Relaxed surfaces of Ti3Ru2Pb2 (I4/mmm)

Miller indices refer to the conventional cell with roughly a = 3.1 Å, c = 25.6 Å. A slab's termination, or an adsorbate's site, needn't be the most stable one. Unless it was free, the lattice is the bulk crystal's, which may come from another functional.

A (001) slab (2 Pb, 2 Ru and 3 Ti atoms, net moment 1.6 μB), relaxed in r2SCAN:
7
Lattice="3.1116 0 0 0 3.1116 0 0 0 25.2331" pbc="T T F"
Pb 0 0 7.237
Ti 1.556 1.556 9.608
Ru 0 0 11.079
Ti 1.556 1.556 12.617
Ru 0 0 14.154
Ti 1.556 1.556 15.625
Pb 0 0 17.996
